Relaxed structures: Ba2Y2Ge2O

Films of Ba2Y2Ge2O with (100) faces were cut to different thicknesses. Each has the bulk's composition, and bare surfaces. Indices refer to the conventional cell of the ordered crystal (I4/mmm). The in-plane lattice was held at the bulk's, and all atoms relaxed.

The (100) surface of Ba2Y2Ge2O (I4/mmm), 4.6 Å film, relaxed in r2SCAN:
14
Lattice="4.7008 0 0 0 17.4824 0 0 0 15.3239" pbc="T T F"
Y 0 8.741 5.681
O 2.35 8.741 5.764
Ba 2.35 5.14 6.111
Ba 2.35 12.343 6.111
Y 0 0 7.392
Ge 2.35 2.034 7.644
Ge 2.35 15.448 7.644
Ge 0 6.707 7.68
Ge 0 10.775 7.68
Y 2.35 8.741 7.932
Ba 0 3.601 9.213
Ba 0 13.881 9.213
O 0 0 9.56
Y 2.35 0 9.643

The (100) surface of Ba2Y2Ge2O (I4/mmm), 4.6 Å film, relaxed in PBEsol:
14
Lattice="4.6461 0 0 0 17.2362 0 0 0 15.3239" pbc="T T F"
Y 0 8.618 5.789
O 2.323 8.618 5.873
Ba 2.323 5.137 6.146
Ba 2.323 12.099 6.146
Y 0 0 7.276
Ge 2.323 2.011 7.533
Ge 2.323 15.226 7.533
Ge 0 6.607 7.791
Ge 0 10.629 7.791
Y 2.323 8.618 8.048
Ba 0 3.481 9.178
Ba 0 13.755 9.178
O 0 0 9.451
Y 2.323 0 9.535

The (100) surface of Ba2Y2Ge2O (I4/mmm), 7.0 Å film, relaxed in r2SCAN:
21
Lattice="4.7008 0 0 0 17.4824 0 0 0 17.6478" pbc="T T F"
Y 0 0 6.43
Ba 2.35 5.521 6.478
Y 0 8.741 6.497
Ba 2.35 11.962 6.478
Ge 2.35 1.969 6.613
O 2.35 8.741 6.585
Ge 2.35 15.514 6.613
O 0 0 8.824
Y 2.35 0 8.824
Ba 0 2.943 8.824
Ge 0 6.733 8.824
Y 2.35 8.741 8.824
Ge 0 10.75 8.824
Ba 0 14.54 8.824
Ge 2.35 1.969 11.034
Ge 2.35 15.514 11.034
O 2.35 8.741 11.062
Y 0 0 11.218
Ba 2.35 5.521 11.17
Y 0 8.741 11.151
Ba 2.35 11.962 11.17

The (100) surface of Ba2Y2Ge2O (I4/mmm), 7.0 Å film, relaxed in PBEsol:
21
Lattice="4.6461 0 0 0 17.2362 0 0 0 17.6478" pbc="T T F"
Y 0 0 6.465
Ba 2.323 5.455 6.54
Y 0 8.618 6.504
Ba 2.323 11.781 6.54
Ge 2.323 1.955 6.645
O 2.323 8.618 6.589
Ge 2.323 15.281 6.645
O 0 0 8.824
Y 2.323 0 8.824
Ba 0 2.92 8.824
Ge 0 6.639 8.824
Y 2.323 8.618 8.824
Ge 0 10.597 8.824
Ba 0 14.316 8.824
Ge 2.323 1.955 11.003
Ge 2.323 15.281 11.003
Ba 2.323 5.455 11.107
Y 0 8.618 11.143
O 2.323 8.618 11.059
Ba 2.323 11.781 11.107
Y 0 0 11.182

The (100) surface of Ba2Y2Ge2O (I4/mmm), 9.3 Å film, relaxed in r2SCAN:
28
Lattice="4.7008 0 0 0 17.4824 0 0 0 19.9716" pbc="T T F"
Y 0 8.741 6.018
O 2.35 8.741 6.021
Ba 2.35 5.214 6.273
Ba 2.35 12.268 6.273
Y 0 0 6.959
Ge 2.35 1.996 7.226
Ge 2.35 15.486 7.226
Ge 0 6.705 8.117
Ge 0 10.777 8.117
Y 2.35 8.741 8.259
Y 2.35 0 9.334
Ba 0 3.016 9.255
Ba 0 14.466 9.255
O 0 0 9.386
Y 0 8.741 10.638
O 2.35 8.741 10.585
Ba 2.35 5.725 10.717
Ba 2.35 11.758 10.717
Y 0 0 11.713
Ge 2.35 2.036 11.855
Ge 2.35 15.446 11.855
Ge 0 6.745 12.746
Ge 0 10.738 12.746
Y 2.35 8.741 13.012
Ba 0 3.527 13.698
Ba 0 13.955 13.698
O 0 0 13.951
Y 2.35 0 13.953

The (100) surface of Ba2Y2Ge2O (I4/mmm), 9.3 Å film, relaxed in PBEsol:
28
Lattice="4.6461 0 0 0 17.2362 0 0 0 19.9716" pbc="T T F"
Y 0 8.618 6.082
O 2.323 8.618 6.071
Ba 2.323 5.192 6.321
Ba 2.323 12.044 6.321
Y 0 0 6.973
Ge 2.323 1.986 7.223
Ge 2.323 15.25 7.223
Ge 0 6.603 8.182
Ge 0 10.633 8.182
Y 2.323 8.618 8.314
O 0 0 9.346
Y 2.323 0 9.32
Ba 0 2.986 9.255
Ba 0 14.25 9.255
O 2.323 8.618 10.626
Ba 2.323 5.632 10.716
Y 0 8.618 10.651
Ba 2.323 11.604 10.716
Y 0 0 11.657
Ge 2.323 2.015 11.79
Ge 2.323 15.221 11.79
Ge 0 6.632 12.749
Ge 0 10.604 12.749
Y 2.323 8.618 12.999
Ba 0 3.426 13.651
Ba 0 13.81 13.651
O 0 0 13.901
Y 2.323 0 13.89

The (100) surface of Ba2Y2Ge2O (I4/mmm), 11.6 Å film, relaxed in r2SCAN:
35
Lattice="4.7008 0 0 0 17.4824 0 0 0 22.2955" pbc="T T F"
Y 0 0 6.425
Ba 2.35 5.524 6.413
Ba 2.35 11.959 6.413
Y 0 8.741 6.458
O 2.35 8.741 6.56
Ge 2.35 2.017 6.666
Ge 2.35 15.466 6.666
Ge 0 6.724 8.717
Ge 0 10.758 8.717
O 0 0 8.81
Y 2.35 0 8.808
Ba 0 3.001 8.797
Y 2.35 8.741 8.77
Ba 0 14.482 8.797
Y 0 0 11.148
Ge 2.35 2.042 11.148
Ba 2.35 5.65 11.148
Y 0 8.741 11.148
O 2.35 8.741 11.148
Ba 2.35 11.833 11.148
Ge 2.35 15.441 11.148
O 0 0 13.486
Y 2.35 0 13.488
Ba 0 3.001 13.498
Y 2.35 8.741 13.526
Ba 0 14.482 13.498
Ge 0 6.724 13.579
Ge 0 10.758 13.579
Ge 2.35 2.017 15.63
Ge 2.35 15.466 15.63
O 2.35 8.741 15.736
Y 0 8.741 15.837
Y 0 0 15.87
Ba 2.35 5.524 15.883
Ba 2.35 11.959 15.883

The (100) surface of Ba2Y2Ge2O (I4/mmm), 11.6 Å film, relaxed in PBEsol:
35
Lattice="4.6461 0 0 0 17.2362 0 0 0 22.2955" pbc="T T F"
Y 0 0 6.487
Ba 2.323 5.503 6.488
O 2.323 8.618 6.544
Ba 2.323 11.734 6.488
Y 0 8.618 6.562
Ge 2.323 1.997 6.698
Ge 2.323 15.239 6.698
Ge 0 6.616 8.737
Ge 0 10.621 8.737
O 0 0 8.814
Y 2.323 0 8.832
Ba 0 2.974 8.824
Y 2.323 8.618 8.822
Ba 0 14.263 8.824
Y 0 0 11.148
Ge 2.323 1.995 11.148
Ba 2.323 5.581 11.148
Y 0 8.618 11.148
O 2.323 8.618 11.148
Ba 2.323 11.655 11.148
Ge 2.323 15.241 11.148
O 0 0 13.482
Y 2.323 0 13.463
Ba 0 2.974 13.471
Y 2.323 8.618 13.474
Ba 0 14.263 13.471
Ge 0 6.616 13.558
Ge 0 10.621 13.558
Ge 2.323 1.997 15.598
Ge 2.323 15.239 15.598
Y 0 8.618 15.734
Y 0 0 15.808
Ba 2.323 5.503 15.807
O 2.323 8.618 15.751
Ba 2.323 11.734 15.807
